Relaxed structures: Ni3Sn4 with Cu on 3 of 9 Ni sites and Al on 6 of 12 Sn sites

The cell and atoms relaxed within their starting symmetry. The learned potential PET-MAD chose the sites of any additives.

The crystal (Al6Cu3Ni6Sn6), relaxed in r2SCAN:
21
Lattice="6.4478 -0.155 -0.0612 1.4198 6.6105 -0.0273 2.3138 1.6249 7.9098" pbc="T T T"
Sn 5.015 3.968 0.732
Cu 0.708 2.323 0.762
Al 2.077 0.277 1.255
Sn 1.549 4.689 1.747
Sn 5.107 0.898 1.755
Ni 3.021 2.473 1.798
Ni 3.898 5.012 2.669
Al 7.539 2.029 3.389
Cu 4.527 7.187 3.524
Al 6.131 5.177 3.791
Sn 3.996 3.037 4.207
Ni 5.614 0.86 4.302
Al 2.458 5.966 4.389
Ni 6.4 3.171 5.132
Ni 7.175 5.523 6.031
Al 8.508 3.42 6.23
Sn 5.194 7.18 6.158
Al 8.251 7.785 6.35
Cu 3.048 5.862 7.017
Sn 5.154 4.102 7.069
Ni 2.31 1.644 7.878
